Relaxed structures from a DFT study of these cases:
- isopropoxodimethylaluminium adsorbed on a full inhibitor layer of aniline (bound by aniline → C6H6N* + ½ H2; 1.9 per nm²) on bare Ru(0001)
- the reaction AlMe2(OiPr) → AlMe(OiPr)* + Me* (AlMe2(OiPr) = isopropoxodimethylaluminium) at a full inhibitor layer of aniline (bound by aniline → C6H6N* + ½ H2; 1.9 per nm²) on bare Ru(0001)
- isopropoxodimethylaluminium adsorbed on a full inhibitor layer of aniline (bound by aniline → C6H6N* + ½ H2; 1.9 per nm²), less one molecule per cell, on bare Ru(0001)
- the reaction AlMe2(OiPr) → AlMe(OiPr)* + Me* (AlMe2(OiPr) = isopropoxodimethylaluminium) at a full inhibitor layer of aniline (bound by aniline → C6H6N* + ½ H2; 1.9 per nm²), less one molecule per cell, on bare Ru(0001)

They can include metastable forms and reference structures, such as a clean host or a free molecule. Learned potentials proposed many of the starting structures, and made any amorphous part.

A slab (AlC17H25N2ORu100), relaxed in r2SCAN+rVV10 with the first 50 atoms held:
146
Lattice="13.485 0 0 -6.7425 11.6784 0 0 0 25" pbc="T T F"
Ru 0 1.557 6
Ru 2.697 1.557 6
Ru 5.394 1.557 6
Ru 8.091 1.557 6
Ru 10.788 1.557 6
Ru -1.349 3.893 6
Ru 1.348 3.893 6
Ru 4.045 3.893 6
Ru 6.742 3.893 6
Ru 9.439 3.893 6
Ru -2.697 6.229 6
Ru 0 6.229 6
Ru 2.697 6.229 6
Ru 5.394 6.229 6
Ru 8.091 6.229 6
Ru -4.046 8.564 6
Ru -1.349 8.564 6
Ru 1.348 8.564 6
Ru 4.045 8.564 6
Ru 6.742 8.564 6
Ru -5.394 10.9 6
Ru -2.697 10.9 6
Ru 0 10.9 6
Ru 2.697 10.9 6
Ru 5.394 10.9 6
Ru 1.348 0.779 8.126
Ru 4.045 0.779 8.126
Ru 6.742 0.779 8.126
Ru 9.439 0.779 8.126
Ru 12.136 0.779 8.126
Ru 0 3.114 8.126
Ru 2.697 3.114 8.126
Ru 5.394 3.114 8.126
Ru 8.091 3.114 8.126
Ru 10.788 3.114 8.126
Ru -1.349 5.45 8.126
Ru 1.348 5.45 8.126
Ru 4.045 5.45 8.126
Ru 6.742 5.45 8.126
Ru 9.439 5.45 8.126
Ru -2.697 7.786 8.126
Ru 0 7.786 8.126
Ru 2.697 7.786 8.126
Ru 5.394 7.786 8.126
Ru 8.091 7.786 8.126
Ru -4.046 10.121 8.126
Ru -1.349 10.121 8.126
Ru 1.348 10.121 8.126
Ru 4.045 10.121 8.126
Ru 6.742 10.121 8.126
Ru 2.69 1.563 10.245
Ru 10.792 1.558 10.233
Ru -1.339 3.888 10.247
Ru 1.352 3.9 10.242
Ru 6.74 3.886 10.245
Ru 9.437 3.903 10.224
Ru 5.39 6.23 10.229
Ru -1.347 8.554 10.249
Ru 4.044 8.563 10.249
Ru -5.386 10.903 10.246
Ru -2.692 10.897 10.228
Ru 5.39 10.903 10.228
Ru 5.4 1.549 10.261
Ru -0.017 1.564 10.273
Ru 8.096 1.551 10.259
Ru 4.053 3.892 10.252
Ru -2.696 6.228 10.269
Ru 0.006 6.228 10.256
Ru 2.695 6.23 10.254
Ru 8.085 6.236 10.263
Ru -4.043 8.561 10.266
Ru 1.346 8.563 10.255
Ru 6.749 8.553 10.264
Ru -0.004 10.904 10.261
Ru 2.705 10.905 10.254
Ru 1.369 0.82 12.272
Ru 4.037 0.827 12.325
Ru 6.786 0.794 12.349
Ru 9.473 0.768 12.3
Ru 2.691 3.135 12.266
Ru 5.401 3.116 12.293
Ru 8.154 3.1 12.275
Ru 10.755 3.125 12.295
Ru 4.03 5.44 12.344
Ru 6.78 5.399 12.334
Ru 9.487 5.427 12.287
Ru -1.35 5.462 12.305
Ru 1.333 5.456 12.296
Ru -2.66 7.734 12.308
Ru 0.031 7.745 12.299
Ru 2.652 7.813 12.308
Ru 5.39 7.808 12.315
Ru -4.034 10.13 12.318
Ru -1.312 10.079 12.339
Ru 1.396 10.102 12.285
Ru 3.999 10.135 12.285
Ru 6.72 10.153 12.288
Ru 12.156 0.716 12.411
Ru 0.026 3.133 12.351
Ru 8.112 7.785 12.362
H 6.652 10.431 14.195
C 6.042 11.405 14.248
C 3.003 0.032 14.425
C 5.499 0.04 14.445
Al 11.807 2.348 14.429
C 5.592 4.762 14.433
C 6.803 6.942 14.443
C 5.524 7.633 14.448
C 4.238 0.759 14.455
N 6.646 0.773 14.481
O -0.011 3.031 14.546
C 4.322 5.436 14.497
C 6.822 5.494 14.487
C 4.309 6.863 14.453
N 7.947 7.682 14.494
C -2.525 9.58 14.451
C -3.778 10.278 14.472
C -1.268 10.266 14.493
H 2.102 0.577 14.706
H 5.634 3.705 14.704
H 1.135 4.716 14.675
H 3.39 7.373 14.739
H -2.531 8.521 14.719
H 7.439 0.196 14.761
H 8.728 7.079 14.757
H 5.168 11.095 14.833
H -0.05 0.322 14.903
H 4.258 1.761 14.868
H 3.469 4.91 14.908
H 7.718 5.004 14.858
H 5.511 8.624 14.886
H -4.649 9.76 14.857
H -0.391 9.753 14.876
C 0.583 4.043 15.364
H -1.166 5.301 15.354
H 2.33 2.839 15.726
H 10.279 1.116 16.061
C -0.466 4.87 16.079
C 10.986 1.945 16.164
C 1.572 3.38 16.3
H 10.414 2.803 16.531
H 0.007 5.695 16.618
H -1.024 4.263 16.796
H 11.714 1.676 16.936
H 1.058 2.665 16.947
H 2.073 4.119 16.931

A slab (AlC17H25N2ORu100), relaxed in r2SCAN+rVV10 with the first 50 atoms held:
146
Lattice="13.485 0 0 -6.7425 11.6784 0 0 0 25" pbc="T T F"
Ru 0 1.557 6
Ru 2.697 1.557 6
Ru 5.394 1.557 6
Ru 8.091 1.557 6
Ru 10.788 1.557 6
Ru -1.349 3.893 6
Ru 1.348 3.893 6
Ru 4.045 3.893 6
Ru 6.742 3.893 6
Ru 9.439 3.893 6
Ru -2.697 6.229 6
Ru 0 6.229 6
Ru 2.697 6.229 6
Ru 5.394 6.229 6
Ru 8.091 6.229 6
Ru -4.046 8.564 6
Ru -1.349 8.564 6
Ru 1.348 8.564 6
Ru 4.045 8.564 6
Ru 6.742 8.564 6
Ru -5.394 10.9 6
Ru -2.697 10.9 6
Ru 0 10.9 6
Ru 2.697 10.9 6
Ru 5.394 10.9 6
Ru 1.348 0.779 8.126
Ru 4.045 0.779 8.126
Ru 6.742 0.779 8.126
Ru 9.439 0.779 8.126
Ru 12.136 0.779 8.126
Ru 0 3.114 8.126
Ru 2.697 3.114 8.126
Ru 5.394 3.114 8.126
Ru 8.091 3.114 8.126
Ru 10.788 3.114 8.126
Ru -1.349 5.45 8.126
Ru 1.348 5.45 8.126
Ru 4.045 5.45 8.126
Ru 6.742 5.45 8.126
Ru 9.439 5.45 8.126
Ru -2.697 7.786 8.126
Ru 0 7.786 8.126
Ru 2.697 7.786 8.126
Ru 5.394 7.786 8.126
Ru 8.091 7.786 8.126
Ru -4.046 10.121 8.126
Ru -1.349 10.121 8.126
Ru 1.348 10.121 8.126
Ru 4.045 10.121 8.126
Ru 6.742 10.121 8.126
Ru 2.69 1.564 10.247
Ru 10.792 1.558 10.232
Ru -1.333 3.888 10.248
Ru 1.35 3.898 10.248
Ru 6.739 3.886 10.246
Ru 9.436 3.903 10.222
Ru 5.389 6.23 10.229
Ru -1.347 8.555 10.247
Ru 4.044 8.562 10.25
Ru -5.385 10.904 10.246
Ru -2.692 10.897 10.226
Ru 5.39 10.905 10.227
Ru 5.4 1.549 10.261
Ru -0.016 1.571 10.279
Ru 8.095 1.551 10.259
Ru 4.052 3.892 10.254
Ru -2.694 6.228 10.269
Ru 0.005 6.229 10.255
Ru 2.698 6.231 10.257
Ru 8.084 6.237 10.263
Ru -4.043 8.56 10.264
Ru 1.347 8.564 10.252
Ru 6.749 8.553 10.261
Ru -0.004 10.904 10.26
Ru 2.704 10.907 10.254
Ru 1.365 0.816 12.272
Ru 4.041 0.824 12.324
Ru 6.785 0.794 12.349
Ru 9.471 0.769 12.302
Ru 2.69 3.132 12.273
Ru 5.399 3.113 12.295
Ru 8.151 3.101 12.275
Ru 10.754 3.128 12.288
Ru 4.031 5.438 12.345
Ru 6.779 5.402 12.332
Ru 9.485 5.426 12.285
Ru -1.355 5.465 12.299
Ru 1.333 5.461 12.296
Ru -2.657 7.735 12.306
Ru 0.032 7.753 12.291
Ru 2.653 7.816 12.307
Ru 5.39 7.811 12.321
Ru -4.034 10.127 12.315
Ru -1.311 10.075 12.341
Ru 1.397 10.104 12.285
Ru 3.999 10.134 12.284
Ru 6.722 10.15 12.284
Ru 12.154 0.706 12.402
Ru 0.025 3.13 12.38
Ru 8.115 7.783 12.361
H 6.662 10.42 14.189
C 6.036 11.384 14.237
C 5.503 0.027 14.443
C 4.236 0.733 14.45
Al 11.697 2.294 14.432
C 5.558 4.792 14.432
C 4.321 6.921 14.444
C 6.814 6.945 14.443
C -2.498 9.552 14.44
C -3.734 11.67 14.407
N 6.644 0.771 14.482
C 4.304 5.491 14.491
C 6.805 5.496 14.483
C 5.549 7.663 14.451
N 7.969 7.665 14.495
C -3.759 10.239 14.462
C -1.249 10.253 14.491
O -0.139 2.966 14.605
H 2.098 0.523 14.676
H 5.575 3.734 14.706
H 1.198 5.38 14.656
H 8.742 7.046 14.748
H 3.411 7.448 14.73
H -2.494 8.493 14.707
H 7.441 0.198 14.76
H -4.625 9.714 14.85
H 5.168 11.065 14.825
H -0.065 0.32 14.883
H 4.243 1.728 14.88
H 3.446 4.993 14.92
H 7.688 4.988 14.86
H 5.558 8.654 14.888
H -0.367 9.749 14.873
H 2.42 3.073 14.954
H -0.449 5.526 15.279
C 0.54 5.122 15.504
C 0.493 3.621 15.703
C 1.872 3.026 15.908
H 10.035 1.246 16.064
C 10.899 1.907 16.179
H 1.809 1.981 16.215
H 0.938 5.621 16.391
H -0.123 3.41 16.589
H 10.534 2.822 16.657
H 2.438 3.573 16.665
H 11.598 1.43 16.873

A slab (AlC17H25N2ORu100), relaxed in r2SCAN+rVV10 with the first 50 atoms held:
146
Lattice="13.485 0 0 -6.7425 11.6784 0 0 0 25" pbc="T T F"
Ru 0 1.557 6
Ru 2.697 1.557 6
Ru 5.394 1.557 6
Ru 8.091 1.557 6
Ru 10.788 1.557 6
Ru -1.349 3.893 6
Ru 1.348 3.893 6
Ru 4.045 3.893 6
Ru 6.742 3.893 6
Ru 9.439 3.893 6
Ru -2.697 6.229 6
Ru 0 6.229 6
Ru 2.697 6.229 6
Ru 5.394 6.229 6
Ru 8.091 6.229 6
Ru -4.046 8.564 6
Ru -1.349 8.564 6
Ru 1.348 8.564 6
Ru 4.045 8.564 6
Ru 6.742 8.564 6
Ru -5.394 10.9 6
Ru -2.697 10.9 6
Ru 0 10.9 6
Ru 2.697 10.9 6
Ru 5.394 10.9 6
Ru 1.348 0.779 8.126
Ru 4.045 0.779 8.126
Ru 6.742 0.779 8.126
Ru 9.439 0.779 8.126
Ru 12.136 0.779 8.126
Ru 0 3.114 8.126
Ru 2.697 3.114 8.126
Ru 5.394 3.114 8.126
Ru 8.091 3.114 8.126
Ru 10.788 3.114 8.126
Ru -1.349 5.45 8.126
Ru 1.348 5.45 8.126
Ru 4.045 5.45 8.126
Ru 6.742 5.45 8.126
Ru 9.439 5.45 8.126
Ru -2.697 7.786 8.126
Ru 0 7.786 8.126
Ru 2.697 7.786 8.126
Ru 5.394 7.786 8.126
Ru 8.091 7.786 8.126
Ru -4.046 10.121 8.126
Ru -1.349 10.121 8.126
Ru 1.348 10.121 8.126
Ru 4.045 10.121 8.126
Ru 6.742 10.121 8.126
Ru 2.687 1.562 10.235
Ru 10.795 1.558 10.247
Ru 1.346 3.904 10.245
Ru 0.017 6.218 10.234
Ru 5.392 6.226 10.225
Ru -1.35 8.554 10.244
Ru 4.041 8.563 10.241
Ru 6.744 8.559 10.249
Ru -2.696 10.9 10.228
Ru 5.396 1.549 10.264
Ru -0.01 1.574 10.26
Ru 8.092 1.553 10.253
Ru -1.345 3.897 10.26
Ru 4.053 3.89 10.259
Ru 6.744 3.881 10.251
Ru 9.439 3.896 10.261
Ru -2.706 6.225 10.25
Ru 2.702 6.234 10.256
Ru 8.086 6.232 10.269
Ru -4.046 8.565 10.265
Ru 1.352 8.571 10.253
Ru -5.391 10.903 10.26
Ru 0 10.903 10.262
Ru 2.699 10.905 10.258
Ru 5.398 10.902 10.255
Ru 9.465 0.747 12.291
Ru 12.142 0.723 12.288
Ru 1.314 0.777 12.283
Ru 4.032 0.821 12.323
Ru 2.689 3.135 12.268
Ru 5.403 3.111 12.298
Ru 8.115 3.103 12.279
Ru 10.755 3.079 12.345
Ru 4.032 5.438 12.337
Ru 6.774 5.406 12.337
Ru 9.477 5.444 12.291
Ru -1.343 5.523 12.305
Ru 1.332 5.466 12.295
Ru -2.664 7.732 12.301
Ru 0.037 7.737 12.286
Ru 2.653 7.816 12.31
Ru 5.382 7.823 12.318
Ru -4.046 10.129 12.327
Ru -1.313 10.071 12.332
Ru 1.397 10.097 12.29
Ru 6.721 10.147 12.285
Ru 4.044 10.152 12.294
Ru 6.776 0.791 12.356
Ru 0.058 3.112 12.413
Ru 8.11 7.789 12.356
Al -1.25 4.125 14.439
C 5.499 4.85 14.448
C 4.288 6.993 14.427
C 6.776 6.992 14.441
C -2.513 9.517 14.433
C -3.748 11.637 14.438
C -1.255 11.67 14.441
C 4.221 0.702 14.455
N 6.632 0.729 14.488
O 10.95 2.882 14.475
C 6.752 5.545 14.488
C 4.252 5.56 14.49
C 5.524 7.722 14.452
N 7.944 7.692 14.485
C -3.769 10.208 14.479
C -1.264 10.219 14.485
C 0.513 2.72 14.585
H 2.087 0.479 14.732
H 9.801 1.214 14.679
H 0.298 1.659 14.735
H 1.596 2.886 14.651
H 5.506 3.795 14.729
H 3.38 7.532 14.701
H -2.504 8.457 14.697
H 7.422 0.138 14.751
H 8.706 7.065 14.751
H 4.23 1.697 14.888
H 8.324 3.121 14.869
H 7.623 5.047 14.899
H 3.378 5.075 14.91
H 5.543 8.728 14.857
H -4.639 9.683 14.858
H -0.382 9.714 14.866
C 10.135 2.068 15.308
H 0.17 3.189 15.533
C 8.917 2.845 15.752
H 11.805 0.941 16.064
C -1.215 5.242 16.062
H -2.105 5.88 16.083
H -0.348 5.909 16.058
H 9.22 3.753 16.28
H 8.273 2.244 16.396
C 10.961 1.515 16.45
H -1.196 4.672 16.998
H 10.352 0.855 17.072
H 11.34 2.325 17.078

A slab (AlC17H25N2ORu100), relaxed in r2SCAN+rVV10 with the first 50 atoms held:
146
Lattice="13.485 0 0 -6.7425 11.6784 0 0 0 25" pbc="T T F"
Ru 0 1.557 6
Ru 2.697 1.557 6
Ru 5.394 1.557 6
Ru 8.091 1.557 6
Ru 10.788 1.557 6
Ru -1.349 3.893 6
Ru 1.348 3.893 6
Ru 4.045 3.893 6
Ru 6.742 3.893 6
Ru 9.439 3.893 6
Ru -2.697 6.229 6
Ru 0 6.229 6
Ru 2.697 6.229 6
Ru 5.394 6.229 6
Ru 8.091 6.229 6
Ru -4.046 8.564 6
Ru -1.349 8.564 6
Ru 1.348 8.564 6
Ru 4.045 8.564 6
Ru 6.742 8.564 6
Ru -5.394 10.9 6
Ru -2.697 10.9 6
Ru 0 10.9 6
Ru 2.697 10.9 6
Ru 5.394 10.9 6
Ru 1.348 0.779 8.126
Ru 4.045 0.779 8.126
Ru 6.742 0.779 8.126
Ru 9.439 0.779 8.126
Ru 12.136 0.779 8.126
Ru 0 3.114 8.126
Ru 2.697 3.114 8.126
Ru 5.394 3.114 8.126
Ru 8.091 3.114 8.126
Ru 10.788 3.114 8.126
Ru -1.349 5.45 8.126
Ru 1.348 5.45 8.126
Ru 4.045 5.45 8.126
Ru 6.742 5.45 8.126
Ru 9.439 5.45 8.126
Ru -2.697 7.786 8.126
Ru 0 7.786 8.126
Ru 2.697 7.786 8.126
Ru 5.394 7.786 8.126
Ru 8.091 7.786 8.126
Ru -4.046 10.121 8.126
Ru -1.349 10.121 8.126
Ru 1.348 10.121 8.126
Ru 4.045 10.121 8.126
Ru 6.742 10.121 8.126
Ru 2.686 1.563 10.237
Ru 1.347 3.902 10.247
Ru -2.705 6.225 10.246
Ru 0.019 6.219 10.233
Ru 5.391 6.225 10.224
Ru -1.349 8.555 10.242
Ru 4.041 8.562 10.241
Ru 6.744 8.56 10.25
Ru -2.697 10.9 10.228
Ru 5.395 1.548 10.264
Ru -0.01 1.574 10.261
Ru 8.093 1.551 10.252
Ru 10.796 1.559 10.256
Ru -1.343 3.895 10.262
Ru 4.052 3.889 10.256
Ru 6.745 3.879 10.252
Ru 9.441 3.894 10.26
Ru 2.702 6.232 10.256
Ru 8.085 6.233 10.266
Ru -4.047 8.567 10.264
Ru 1.353 8.571 10.252
Ru -5.392 10.902 10.26
Ru -0.001 10.903 10.262
Ru 2.699 10.903 10.256
Ru 5.397 10.902 10.254
Ru 9.465 0.744 12.287
Ru 12.136 0.723 12.291
Ru 1.316 0.782 12.286
Ru 4.03 0.82 12.325
Ru 2.685 3.132 12.268
Ru 5.394 3.111 12.298
Ru 8.119 3.1 12.283
Ru 10.754 3.093 12.348
Ru 4.029 5.435 12.339
Ru 6.771 5.409 12.324
Ru 9.474 5.449 12.284
Ru -1.341 5.529 12.296
Ru 1.331 5.456 12.295
Ru -2.664 7.732 12.299
Ru 0.039 7.739 12.286
Ru 2.652 7.815 12.31
Ru 5.382 7.821 12.32
Ru -4.047 10.128 12.325
Ru -1.313 10.071 12.332
Ru 1.397 10.098 12.289
Ru 6.718 10.147 12.285
Ru 4.042 10.15 12.293
Ru 6.775 0.791 12.354
Ru 0.046 3.099 12.428
Ru 8.11 7.785 12.358
C 5.489 0.001 14.444
Al -1.207 4.163 14.437
C 5.458 4.839 14.446
C 4.292 7.004 14.431
C 6.783 6.953 14.443
C -2.505 9.521 14.432
C -3.745 11.637 14.447
C 4.22 0.705 14.46
N 6.632 0.741 14.489
O 10.827 3.107 14.518
C 6.729 5.506 14.478
C 4.229 5.572 14.494
N 7.959 7.64 14.488
C 5.543 7.706 14.455
C -3.764 10.208 14.479
C -1.259 10.227 14.484
H 0.224 1.475 14.563
C 0.33 2.565 14.61
H 2.091 0.477 14.745
H 8.79 2.959 14.65
H 5.445 3.783 14.721
H 8.717 7.003 14.736
H 3.395 7.562 14.706
H -2.494 8.461 14.694
H 7.422 0.152 14.752
H 4.226 1.703 14.885
H 1.359 2.829 14.866
H 7.588 4.975 14.872
H 3.341 5.102 14.903
H 5.584 8.711 14.862
H -4.632 9.677 14.855
H -0.375 9.724 14.863
H 9.79 0.731 14.975
C 9.676 2.857 15.316
H -0.235 2.786 15.54
C 9.724 1.43 15.82
H 0.145 5.772 15.862
H 9.578 4.892 16.038
C -0.84 5.312 15.995
H -1.562 6.131 16.065
H 8.832 1.196 16.404
H 10.609 1.28 16.444
C 9.563 3.874 16.435
H 8.631 3.725 16.985
H -0.838 4.787 16.956
H 10.396 3.774 17.134

A slab (AlC17H25N2ORu100), relaxed in r2SCAN+rVV10 with the first 50 atoms held:
146
Lattice="13.485 0 0 -6.7425 11.6784 0 0 0 25" pbc="T T F"
Ru 0 1.557 6
Ru 2.697 1.557 6
Ru 5.394 1.557 6
Ru 8.091 1.557 6
Ru 10.788 1.557 6
Ru -1.349 3.893 6
Ru 1.348 3.893 6
Ru 4.045 3.893 6
Ru 6.742 3.893 6
Ru 9.439 3.893 6
Ru -2.697 6.229 6
Ru 0 6.229 6
Ru 2.697 6.229 6
Ru 5.394 6.229 6
Ru 8.091 6.229 6
Ru -4.046 8.564 6
Ru -1.349 8.564 6
Ru 1.348 8.564 6
Ru 4.045 8.564 6
Ru 6.742 8.564 6
Ru -5.394 10.9 6
Ru -2.697 10.9 6
Ru 0 10.9 6
Ru 2.697 10.9 6
Ru 5.394 10.9 6
Ru 1.348 0.779 8.126
Ru 4.045 0.779 8.126
Ru 6.742 0.779 8.126
Ru 9.439 0.779 8.126
Ru 12.136 0.779 8.126
Ru 0 3.114 8.126
Ru 2.697 3.114 8.126
Ru 5.394 3.114 8.126
Ru 8.091 3.114 8.126
Ru 10.788 3.114 8.126
Ru -1.349 5.45 8.126
Ru 1.348 5.45 8.126
Ru 4.045 5.45 8.126
Ru 6.742 5.45 8.126
Ru 9.439 5.45 8.126
Ru -2.697 7.786 8.126
Ru 0 7.786 8.126
Ru 2.697 7.786 8.126
Ru 5.394 7.786 8.126
Ru 8.091 7.786 8.126
Ru -4.046 10.121 8.126
Ru -1.349 10.121 8.126
Ru 1.348 10.121 8.126
Ru 4.045 10.121 8.126
Ru 6.742 10.121 8.126
Ru 8.091 1.558 10.24
Ru -1.34 3.894 10.248
Ru 1.349 3.897 10.248
Ru 4.052 3.894 10.246
Ru 6.743 3.886 10.247
Ru 2.7 6.233 10.25
Ru 5.392 6.229 10.226
Ru -1.347 8.555 10.25
Ru 4.046 8.561 10.248
Ru -5.386 10.904 10.238
Ru -2.692 10.9 10.227
Ru 2.71 10.897 10.222
Ru 5.387 10.915 10.241
Ru -0.02 1.564 10.264
Ru 2.69 1.565 10.251
Ru 5.393 1.55 10.26
Ru 10.792 1.561 10.25
Ru 9.444 3.894 10.258
Ru -2.695 6.234 10.259
Ru 0.006 6.228 10.259
Ru 8.092 6.236 10.273
Ru -4.044 8.56 10.265
Ru 1.344 8.559 10.251
Ru 6.751 8.553 10.26
Ru -0.002 10.904 10.257
Ru 1.351 0.838 12.279
Ru 4.031 0.827 12.323
Ru 6.779 0.802 12.348
Ru 9.422 0.754 12.285
Ru 0.04 3.131 12.301
Ru 2.66 3.14 12.279
Ru 5.406 3.114 12.293
Ru 8.121 3.092 12.277
Ru 10.817 3.16 12.346
Ru 1.326 5.435 12.295
Ru 4.024 5.438 12.345
Ru 6.774 5.408 12.329
Ru 9.477 5.445 12.291
Ru -1.315 5.476 12.295
Ru -2.659 7.743 12.307
Ru 0.037 7.752 12.296
Ru 2.65 7.817 12.308
Ru 5.386 7.813 12.313
Ru -4.036 10.131 12.317
Ru -1.313 10.081 12.342
Ru 1.402 10.112 12.276
Ru 4.004 10.136 12.281
Ru 6.726 10.155 12.281
Ru 12.175 0.716 12.442
Ru 8.108 7.788 12.37
H 6.794 10.435 14.174
C 6.076 11.334 14.237
C 2.995 0.004 14.42
C 5.488 0.048 14.447
Al 10.501 1.409 14.422
C 5.5 4.799 14.429
C 4.263 6.923 14.426
C 6.758 6.956 14.444
C 5.493 7.669 14.443
C -2.502 9.566 14.431
C 4.218 0.749 14.455
N 6.627 0.793 14.485
C 4.245 5.493 14.494
C 6.747 5.507 14.478
N 7.915 7.676 14.504
C -3.766 10.25 14.463
C -1.256 10.273 14.49
O 10.858 3.156 14.551
H 9.878 4.945 14.607
H 2.087 0.536 14.7
H 5.522 3.741 14.703
H 3.351 7.454 14.704
H -2.494 8.507 14.697
H 7.428 0.219 14.751
H 8.684 7.058 14.768
H 5.263 10.921 14.842
H -0.086 0.332 14.873
H 4.216 1.749 14.874
H 3.377 4.991 14.906
H 7.619 5.002 14.878
H 5.495 8.661 14.881
H -4.625 9.721 14.862
H -0.374 9.774 14.881
H -1.194 5.325 14.953
C 10.437 4.281 15.31
C -1.833 5.039 15.798
H 8.644 3.312 16.039
H 3.346 11.134 16.04
C 10.18 0.539 16.157
H -2.128 5.949 16.327
C 9.5 3.87 16.429
H -1.243 4.412 16.471
H 9.244 0.897 16.595
H 10.975 0.732 16.886
H 9.129 4.753 16.954
H 10.02 3.236 17.151

A slab (AlC17H25N2ORu100), relaxed in r2SCAN+rVV10 with the first 50 atoms held:
146
Lattice="13.485 0 0 -6.7425 11.6784 0 0 0 25" pbc="T T F"
Ru 0 1.557 6
Ru 2.697 1.557 6
Ru 5.394 1.557 6
Ru 8.091 1.557 6
Ru 10.788 1.557 6
Ru -1.349 3.893 6
Ru 1.348 3.893 6
Ru 4.045 3.893 6
Ru 6.742 3.893 6
Ru 9.439 3.893 6
Ru -2.697 6.229 6
Ru 0 6.229 6
Ru 2.697 6.229 6
Ru 5.394 6.229 6
Ru 8.091 6.229 6
Ru -4.046 8.564 6
Ru -1.349 8.564 6
Ru 1.348 8.564 6
Ru 4.045 8.564 6
Ru 6.742 8.564 6
Ru -5.394 10.9 6
Ru -2.697 10.9 6
Ru 0 10.9 6
Ru 2.697 10.9 6
Ru 5.394 10.9 6
Ru 1.348 0.779 8.126
Ru 4.045 0.779 8.126
Ru 6.742 0.779 8.126
Ru 9.439 0.779 8.126
Ru 12.136 0.779 8.126
Ru 0 3.114 8.126
Ru 2.697 3.114 8.126
Ru 5.394 3.114 8.126
Ru 8.091 3.114 8.126
Ru 10.788 3.114 8.126
Ru -1.349 5.45 8.126
Ru 1.348 5.45 8.126
Ru 4.045 5.45 8.126
Ru 6.742 5.45 8.126
Ru 9.439 5.45 8.126
Ru -2.697 7.786 8.126
Ru 0 7.786 8.126
Ru 2.697 7.786 8.126
Ru 5.394 7.786 8.126
Ru 8.091 7.786 8.126
Ru -4.046 10.121 8.126
Ru -1.349 10.121 8.126
Ru 1.348 10.121 8.126
Ru 4.045 10.121 8.126
Ru 6.742 10.121 8.126
Ru -0.004 1.563 10.249
Ru 2.69 1.563 10.247
Ru 8.098 1.557 10.25
Ru -1.335 3.901 10.234
Ru 1.352 3.899 10.246
Ru 4.052 3.895 10.244
Ru 6.744 3.885 10.231
Ru 5.391 6.227 10.224
Ru -1.349 8.553 10.25
Ru -5.387 10.901 10.246
Ru -2.695 10.897 10.224
Ru 2.701 10.896 10.231
Ru 5.397 10.904 10.233
Ru 5.396 1.551 10.259
Ru 10.788 1.56 10.25
Ru 9.441 3.89 10.257
Ru -2.694 6.236 10.258
Ru 0.005 6.229 10.26
Ru 2.702 6.237 10.253
Ru 8.089 6.232 10.269
Ru -4.042 8.557 10.265
Ru 1.347 8.562 10.254
Ru 4.041 8.565 10.251
Ru 6.75 8.56 10.257
Ru 0 10.902 10.265
Ru 1.341 0.831 12.297
Ru 4.028 0.82 12.308
Ru 9.434 0.766 12.306
Ru 12.141 0.755 12.322
Ru 0.05 3.12 12.279
Ru 2.66 3.139 12.279
Ru 5.417 3.113 12.289
Ru 8.124 3.109 12.302
Ru 10.84 3.151 12.33
Ru 1.329 5.441 12.296
Ru 4.026 5.435 12.344
Ru 6.78 5.397 12.333
Ru 9.469 5.443 12.29
Ru -1.321 5.473 12.295
Ru -2.667 7.732 12.315
Ru 0.034 7.757 12.299
Ru 2.646 7.81 12.31
Ru 5.387 7.8 12.306
Ru -4.058 10.12 12.319
Ru -1.322 10.084 12.325
Ru 1.399 10.106 12.284
Ru 4.059 10.161 12.333
Ru 6.713 10.159 12.303
Ru 6.765 0.795 12.362
Ru 8.1 7.783 12.363
C 5.432 10.952 14.044
C 4.125 0.722 14.439
Al 9.415 2.185 14.437
C 5.541 4.733 14.431
C 4.242 6.818 14.432
C 6.737 6.92 14.44
C 5.455 7.598 14.434
C -2.651 9.536 14.43
C -3.857 11.676 14.4
C -1.366 11.669 14.435
H 12.183 0.293 14.488
N 6.533 0.705 14.481
O 10.987 3.056 14.495
C 4.267 5.392 14.498
C 6.767 5.475 14.487
N 7.874 7.674 14.492
C -3.894 10.246 14.468
C -1.389 10.218 14.476
H 4.525 10.447 14.452
H 6.32 10.422 14.456
H -1.216 4.637 14.646
H 1.976 0.543 14.669
H 5.593 3.672 14.693
H 3.32 7.324 14.719
H -2.662 8.477 14.697
H 7.305 0.102 14.764
H 8.655 7.087 14.782
H -4.772 9.73 14.84
H 4.144 1.72 14.865
H 3.41 4.858 14.889
H 7.658 4.991 14.871
H 5.432 8.573 14.903
H -0.521 9.705 14.879
H 10 5.457 15.03
C -1.89 4.06 15.309
H -0.299 2.74 15.891
C 10.559 5.016 15.865
C 8.785 1.878 16.278
C -1.041 3.385 16.367
H -2.443 5.829 16.414
H 8.544 0.83 16.472
H 7.873 2.446 16.484
H 9.859 4.509 16.533
H 9.545 2.177 17.005
H 11.825 2.776 17.029
H -0.517 4.131 16.969
